Relaxed structures from a DFT study of cyclo[CH(SiI2)CHCHCHCH] adsorbed on Si-terminated Mo3Si(110)

They can include metastable forms and reference structures, such as a clean host or a free molecule. Learned potentials proposed many of the starting structures, and made any amorphous part.

A slab (C5H5I2Mo48Si25), relaxed in rev-vdW-DF2 with the first 32 atoms held:
85
Lattice="11.9807 0 0 -3.9936 11.2955 0 0 0 25" pbc="T T F"
Si 5.99 0 6
Si 9.984 1.412 6
Si 1.997 2.824 6
Si 5.99 4.236 6
Si -1.997 5.648 6
Si 1.997 7.06 6
Si 5.99 8.472 6
Si -1.997 9.884 6
Mo 0.499 0.706 6.865
Mo 3.494 0.706 6.865
Mo -0.499 3.53 6.865
Mo 8.486 3.53 6.865
Mo 4.493 6.354 6.865
Mo 7.488 6.354 6.865
Mo 0.499 9.178 6.865
Mo 3.494 9.178 6.865
Mo 7.987 0.706 7.729
Mo 5.99 2.118 7.729
Mo 3.994 3.53 7.729
Mo 1.997 4.942 7.729
Mo 0 6.354 7.729
Mo -1.997 7.766 7.729
Mo 7.987 9.178 7.729
Mo 5.99 10.589 7.729
Mo 1.498 2.118 8.594
Mo 10.483 2.118 8.594
Mo 6.489 4.942 8.594
Mo 9.485 4.942 8.594
Mo 2.496 7.766 8.594
Mo 5.491 7.766 8.594
Mo -1.498 10.589 8.594
Mo 1.498 10.589 8.594
Si 0.013 0.019 9.436
Si 3.992 1.396 9.436
Si 8.005 2.83 9.442
Si -0.014 4.229 9.436
Si 3.999 5.656 9.425
Si 7.986 7.063 9.447
Si 0 8.491 9.443
Si 3.997 9.883 9.447
Mo 9.454 0.61 10.331
Mo 6.579 0.771 10.324
Mo 5.436 3.439 10.315
Mo 2.56 3.62 10.313
Mo 1.431 6.271 10.315
Mo -1.466 6.46 10.324
Mo -2.576 9.116 10.331
Mo 6.55 9.263 10.276
Mo 5.988 6.338 11.142
Mo 3.98 7.759 11.143
Mo 2.007 0.721 11.154
Mo 0.012 2.133 11.153
Mo 9.992 3.536 11.162
Mo 7.99 4.943 11.163
Mo 1.997 9.181 11.164
Mo 0.004 10.599 11.163
Mo 4.456 2.062 12.113
Mo 7.567 2.198 12.094
Mo 0.459 4.888 12.112
Mo 3.539 5.005 12.096
Mo -0.45 7.866 12.095
Mo 8.395 7.647 12.209
Mo 4.414 10.466 12.212
Mo 7.56 10.69 12.198
Si 6.025 8.521 12.576
Si 6.034 0.086 12.693
Si 9.959 1.351 12.701
Si 2.041 2.886 12.683
Si 5.954 4.171 12.687
Si -1.93 5.718 12.692
Si 1.947 7.003 12.687
Si -2.045 9.839 12.702
Si 7.292 10.292 14.62
I 8.02 7.732 15.148
I 4.636 10.166 15.158
H 2.813 1.446 15.543
H 0.652 3.06 15.55
C 1.794 1.128 15.764
C 0.636 1.992 15.766
C 11.506 1.258 16.083
C -2.587 11.149 16.081
H 10.484 1.619 16.18
H -1.95 10.272 16.176
C 7.922 11.139 16.255
H 7.496 10.567 17.091

A slab (C5H5I2Mo48Si25), relaxed in rev-vdW-DF2 with the first 32 atoms held:
85
Lattice="11.9807 0 0 -3.9936 11.2955 0 0 0 25" pbc="T T F"
Si 5.99 0 6
Si 9.984 1.412 6
Si 1.997 2.824 6
Si 5.99 4.236 6
Si -1.997 5.648 6
Si 1.997 7.06 6
Si 5.99 8.472 6
Si -1.997 9.884 6
Mo 0.499 0.706 6.865
Mo 3.494 0.706 6.865
Mo -0.499 3.53 6.865
Mo 8.486 3.53 6.865
Mo 4.493 6.354 6.865
Mo 7.488 6.354 6.865
Mo 0.499 9.178 6.865
Mo 3.494 9.178 6.865
Mo 7.987 0.706 7.729
Mo 5.99 2.118 7.729
Mo 3.994 3.53 7.729
Mo 1.997 4.942 7.729
Mo 0 6.354 7.729
Mo -1.997 7.766 7.729
Mo 7.987 9.178 7.729
Mo 5.99 10.589 7.729
Mo 1.498 2.118 8.594
Mo 10.483 2.118 8.594
Mo 6.489 4.942 8.594
Mo 9.485 4.942 8.594
Mo 2.496 7.766 8.594
Mo 5.491 7.766 8.594
Mo -1.498 10.589 8.594
Mo 1.498 10.589 8.594
Si 3.993 1.4 9.431
Si -0.014 4.227 9.435
Si 4.007 5.646 9.431
Si 7.965 7.053 9.43
Si -0.007 8.482 9.436
Si 3.993 9.854 9.421
Si 7.978 11.279 9.441
Si 7.99 2.83 9.459
Mo 9.438 0.627 10.264
Mo 6.559 0.781 10.317
Mo 5.459 3.431 10.329
Mo 2.56 3.611 10.317
Mo 1.432 6.257 10.311
Mo -1.477 6.452 10.326
Mo -2.598 9.095 10.324
Mo 6.551 9.251 10.419
Mo 2.002 0.714 11.148
Mo 9.982 3.536 11.148
Mo 3.953 7.721 11.128
Mo 1.978 9.161 11.138
Mo 0.013 10.597 11.148
Mo 0.003 2.115 11.154
Mo 7.992 4.951 11.193
Mo 5.983 6.344 11.16
Mo 4.444 2.031 12.101
Mo 0.457 4.882 12.107
Mo 3.534 4.99 12.117
Mo -0.443 7.83 12.097
Mo 4.378 10.469 12.078
Mo 7.572 2.204 12.216
Mo 8.359 7.608 12.206
Mo 7.638 10.78 12.274
Si 9.931 1.34 12.603
Si -1.975 9.815 12.616
Si 6.035 0.063 12.682
Si 2.043 2.88 12.687
Si 5.933 4.158 12.706
Si -1.938 5.703 12.712
Si 1.947 6.99 12.693
Si 5.835 8.467 12.755
C 8.108 8.289 14.316
C -3.344 9.71 14.259
Si 4.672 10.486 14.528
C 7.523 10.657 14.484
C 6.592 8.468 14.556
H 11.773 0.343 14.901
H -2.445 9.929 14.864
H 6.138 7.656 15.142
H 8.618 7.665 15.064
C 6.392 9.89 15.149
I 8.223 1.795 15.212
I 3.027 9.255 15.996
H 6.489 9.892 16.252

A slab (C5H5I2Mo48Si25), relaxed in rev-vdW-DF2 with the first 32 atoms held:
85
Lattice="11.9807 0 0 -3.9936 11.2955 0 0 0 25" pbc="T T F"
Si 5.99 0 6
Si 9.984 1.412 6
Si 1.997 2.824 6
Si 5.99 4.236 6
Si -1.997 5.648 6
Si 1.997 7.06 6
Si 5.99 8.472 6
Si -1.997 9.884 6
Mo 0.499 0.706 6.865
Mo 3.494 0.706 6.865
Mo -0.499 3.53 6.865
Mo 8.486 3.53 6.865
Mo 4.493 6.354 6.865
Mo 7.488 6.354 6.865
Mo 0.499 9.178 6.865
Mo 3.494 9.178 6.865
Mo 7.987 0.706 7.729
Mo 5.99 2.118 7.729
Mo 3.994 3.53 7.729
Mo 1.997 4.942 7.729
Mo 0 6.354 7.729
Mo -1.997 7.766 7.729
Mo 7.987 9.178 7.729
Mo 5.99 10.589 7.729
Mo 1.498 2.118 8.594
Mo 10.483 2.118 8.594
Mo 6.489 4.942 8.594
Mo 9.485 4.942 8.594
Mo 2.496 7.766 8.594
Mo 5.491 7.766 8.594
Mo -1.498 10.589 8.594
Mo 1.498 10.589 8.594
Si 0.018 0.007 9.442
Si 3.98 1.406 9.436
Si 7.992 2.832 9.425
Si -0.001 4.238 9.447
Si 3.994 5.666 9.442
Si 7.989 7.059 9.446
Si 0.015 8.491 9.434
Si 3.992 9.869 9.436
Mo 9.429 0.616 10.316
Mo 6.552 0.795 10.317
Mo 5.425 3.447 10.316
Mo 2.528 3.635 10.324
Mo 1.418 6.29 10.329
Mo -1.439 6.438 10.277
Mo -2.528 9.08 10.328
Mo 6.578 9.243 10.323
Mo 9.983 3.516 11.143
Mo 7.975 4.936 11.143
Mo 2.005 0.715 11.162
Mo 0.003 2.122 11.165
Mo 5.993 6.358 11.165
Mo 4 7.777 11.159
Mo 2.009 9.195 11.158
Mo 0.012 10.606 11.155
Mo 4.451 2.066 12.114
Mo 7.536 2.186 12.097
Mo 3.546 5.04 12.094
Mo 4.458 10.533 12.114
Mo 7.564 10.671 12.092
Mo 0.408 4.83 12.215
Mo 8.411 7.645 12.215
Mo -0.43 7.867 12.188
Si -1.963 5.695 12.579
Si 6.039 0.07 12.692
Si 9.947 1.348 12.687
Si 2.062 2.897 12.695
Si 5.943 4.179 12.687
Si 1.954 7.007 12.69
Si 6.036 8.557 12.692
Si -2.03 9.826 12.69
Si -0.734 7.53 14.613
H -0.135 10.534 15.091
I 0.055 4.996 15.168
I 8.666 7.436 15.17
C -0.433 9.893 15.919
H 1.119 8.307 15.972
C 0.04 8.496 16.114
C -1.292 10.197 16.937
H -1.837 11.134 17.05
C -0.563 8.07 17.395
C -1.371 9.074 17.847
H -0.408 7.095 17.852
H -1.989 9.04 18.743

A slab (C5H5I2Mo48Si25), relaxed in rev-vdW-DF2 with the first 32 atoms held:
85
Lattice="11.9807 0 0 -3.9936 11.2955 0 0 0 25" pbc="T T F"
Si 5.99 0 6
Si 9.984 1.412 6
Si 1.997 2.824 6
Si 5.99 4.236 6
Si -1.997 5.648 6
Si 1.997 7.06 6
Si 5.99 8.472 6
Si -1.997 9.884 6
Mo 0.499 0.706 6.865
Mo 3.494 0.706 6.865
Mo -0.499 3.53 6.865
Mo 8.486 3.53 6.865
Mo 4.493 6.354 6.865
Mo 7.488 6.354 6.865
Mo 0.499 9.178 6.865
Mo 3.494 9.178 6.865
Mo 7.987 0.706 7.729
Mo 5.99 2.118 7.729
Mo 3.994 3.53 7.729
Mo 1.997 4.942 7.729
Mo 0 6.354 7.729
Mo -1.997 7.766 7.729
Mo 7.987 9.178 7.729
Mo 5.99 10.589 7.729
Mo 1.498 2.118 8.594
Mo 10.483 2.118 8.594
Mo 6.489 4.942 8.594
Mo 9.485 4.942 8.594
Mo 2.496 7.766 8.594
Mo 5.491 7.766 8.594
Mo -1.498 10.589 8.594
Mo 1.498 10.589 8.594
Si 0.009 0.004 9.432
Si 3.979 1.406 9.437
Si 7.99 2.84 9.438
Si -0.014 4.22 9.432
Si 3.99 5.652 9.447
Si 7.984 7.032 9.44
Si 3.987 9.873 9.428
Si -0.001 8.468 9.456
Mo 9.421 0.618 10.318
Mo 6.548 0.793 10.316
Mo 5.407 3.464 10.32
Mo 2.533 3.629 10.32
Mo 1.433 6.276 10.294
Mo -1.407 6.418 10.344
Mo -2.534 9.061 10.301
Mo 6.549 9.26 10.315
Mo 1.987 0.697 11.147
Mo -0.017 2.1 11.145
Mo 2.001 9.19 11.149
Mo 9.97 3.514 11.162
Mo 7.987 4.933 11.168
Mo 5.985 6.346 11.166
Mo 4 7.767 11.157
Mo 0.001 10.584 11.155
Mo 4.421 2.035 12.083
Mo 7.526 2.173 12.114
Mo 8.43 7.665 12.075
Mo 4.447 10.527 12.1
Mo 7.519 10.646 12.112
Mo 0.426 4.811 12.177
Mo 3.579 5.054 12.215
Mo -0.38 7.921 12.274
Si 1.949 6.983 12.604
Si -2.087 9.821 12.629
Si 6.026 0.064 12.69
Si 9.94 1.35 12.699
Si 2.033 2.858 12.668
Si 5.952 4.146 12.689
Si -1.934 5.724 12.708
Si 6.038 8.528 12.688
Si 0.722 4.981 14.621
H -0.558 9.692 14.715
C -0.598 8.606 14.799
C 0.566 7.823 14.882
H 1.567 8.255 14.88
I 3.388 5.173 15.142
C -1.684 7.871 15.441
H -2.713 8.228 15.497
C 0.24 6.564 15.631
C -1.217 6.69 15.919
I 0.034 3.061 16.11
H -1.799 5.917 16.418
H 0.852 6.491 16.549

A slab (C5H5I2Mo48Si25), relaxed in rev-vdW-DF2 with the first 32 atoms held:
85
Lattice="11.9807 0 0 -3.9936 11.2955 0 0 0 25" pbc="T T F"
Si 5.99 0 6
Si 9.984 1.412 6
Si 1.997 2.824 6
Si 5.99 4.236 6
Si -1.997 5.648 6
Si 1.997 7.06 6
Si 5.99 8.472 6
Si -1.997 9.884 6
Mo 0.499 0.706 6.865
Mo 3.494 0.706 6.865
Mo -0.499 3.53 6.865
Mo 8.486 3.53 6.865
Mo 4.493 6.354 6.865
Mo 7.488 6.354 6.865
Mo 0.499 9.178 6.865
Mo 3.494 9.178 6.865
Mo 7.987 0.706 7.729
Mo 5.99 2.118 7.729
Mo 3.994 3.53 7.729
Mo 1.997 4.942 7.729
Mo 0 6.354 7.729
Mo -1.997 7.766 7.729
Mo 7.987 9.178 7.729
Mo 5.99 10.589 7.729
Mo 1.498 2.118 8.594
Mo 10.483 2.118 8.594
Mo 6.489 4.942 8.594
Mo 9.485 4.942 8.594
Mo 2.496 7.766 8.594
Mo 5.491 7.766 8.594
Mo -1.498 10.589 8.594
Mo 1.498 10.589 8.594
Si 3.973 1.397 9.439
Si 8 2.817 9.425
Si 3.99 5.648 9.422
Si 7.978 7.04 9.422
Si 3.992 9.884 9.423
Si 0.013 0.006 9.455
Si -0.025 4.223 9.457
Si -0.001 8.457 9.46
Mo 9.45 0.616 10.326
Mo 6.547 0.788 10.32
Mo 5.419 3.429 10.312
Mo 2.53 3.614 10.325
Mo 1.414 6.276 10.3
Mo -2.519 9.095 10.284
Mo 6.572 9.264 10.311
Mo -1.458 6.414 10.397
Mo 7.932 4.886 11.12
Mo 5.966 6.33 11.114
Mo 4.014 7.781 11.101
Mo 1.984 9.188 11.144
Mo 1.985 0.705 11.178
Mo -0.008 2.121 11.189
Mo 9.964 3.524 11.184
Mo -0.004 10.591 11.169
Mo 4.439 2.064 12.115
Mo 7.516 2.165 12.12
Mo 3.549 5.014 12.09
Mo 8.342 7.653 12.071
Mo 4.433 10.499 12.085
Mo 0.423 4.921 12.153
Mo 7.572 10.686 12.22
Mo -0.394 7.746 12.301
Si 2.092 7.027 12.593
Si -2.032 9.754 12.632
Si 6.025 0.054 12.693
Si 9.917 1.333 12.707
Si 2.02 2.913 12.708
Si 5.929 4.169 12.694
Si 5.998 8.525 12.652
Si 9.735 5.633 12.809
C -0.311 6.143 14.151
H 0.473 5.338 14.286
Si 8.222 7.735 14.52
C -1.717 5.774 14.655
C 0.017 7.443 14.761
H 1.011 7.89 14.806
H 10.224 4.83 15.216
I 7.879 10.316 15.211
C -2.203 7.005 15.464
C -1.054 7.927 15.469
I 6.308 6.613 15.777
H -1.043 8.869 16.02
H 9.426 6.768 16.482
